Relaxed crystal structures

Ba2LaPd9 (R-3m), relaxed in r2SCAN:
{"group": "R-3m", "cell": {"a": 5.464, "c": 27.743}, "sites": [["Ba", "6c", 0, 0, 0.1401], ["La", "3a", 0, 0, 0], ["Pd", "3b", 0, 0, 0.5], ["Pd", "6c", 0, 0, 0.3326], ["Pd", "18h", 0.1664, 0.8336, 0.4141]]}

La2TiPd9 (P4/mmm), relaxed in r2SCAN:
{"group": "P4/mmm", "cell": {"a": 4.109, "c": 12.259}, "sites": [["La", "2g", 0, 0, 0.3266], ["Ti", "1a", 0, 0, 0], ["Pd", "1c", 0.5, 0.5, 0], ["Pd", "2e", 0, 0.5, 0.5], ["Pd", "2h", 0.5, 0.5, 0.3233], ["Pd", "4i", 0, 0.5, 0.1459]]}

Rh2Pd3 (R-3m), relaxed in r2SCAN:
{"group": "R-3m", "cell": {"a": 2.735, "c": 33.381}, "sites": [["Rh", "6c", 0, 0, 0.198], ["Pd", "3a", 0, 0, 0], ["Pd", "6c", 0, 0, 0.4019]]}

Ca2Pd3 (Immm), relaxed in r2SCAN:
{"group": "Immm", "cell": {"a": 4.513, "b": 5.5, "c": 8.437}, "sites": [["Ca", "4i", 0, 0, 0.3002], ["Pd", "2b", 0, 0.5, 0.5], ["Pd", "4g", 0, 0.2594, 0]]}

Ca2Pd3 (Cmce), relaxed in r2SCAN:
{"group": "Cmce", "cell": {"a": 5.465, "b": 9.509, "c": 8.126}, "sites": [["Ca", "8f", 0, 0.1547, 0.403], ["Pd", "4a", 0, 0, 0], ["Pd", "8e", 0.25, 0.3965, 0.25]]}

La2Pd4Al3 (Cmce), relaxed in r2SCAN:
{"group": "Cmce", "cell": {"a": 5.771, "b": 16.048, "c": 7.498}, "sites": [["La", "8f", 0, 0.1072, 0.4175], ["Pd", "8e", 0.25, 0.432, 0.25], ["Pd", "8f", 0, 0.1826, 0.0172], ["Al", "4a", 0, 0, 0], ["Al", "8e", 0.25, 0.2694, 0.25]]}

La2Pd4Al3 (C2/m), relaxed in r2SCAN:
{"group": "C2/m", "cell": {"a": 14.399, "b": 4.369, "c": 8.13, "beta": 128.69}, "sites": [["La", "4i", 0.854, 0, 0.2261], ["Pd", "4i", 0.5691, 0, -0.0735], ["Pd", "4i", 0.1039, 0, 0.3849], ["Al", "2a", 0, 0, 0], ["Al", "4i", 0.6673, 0, 0.3396]]}
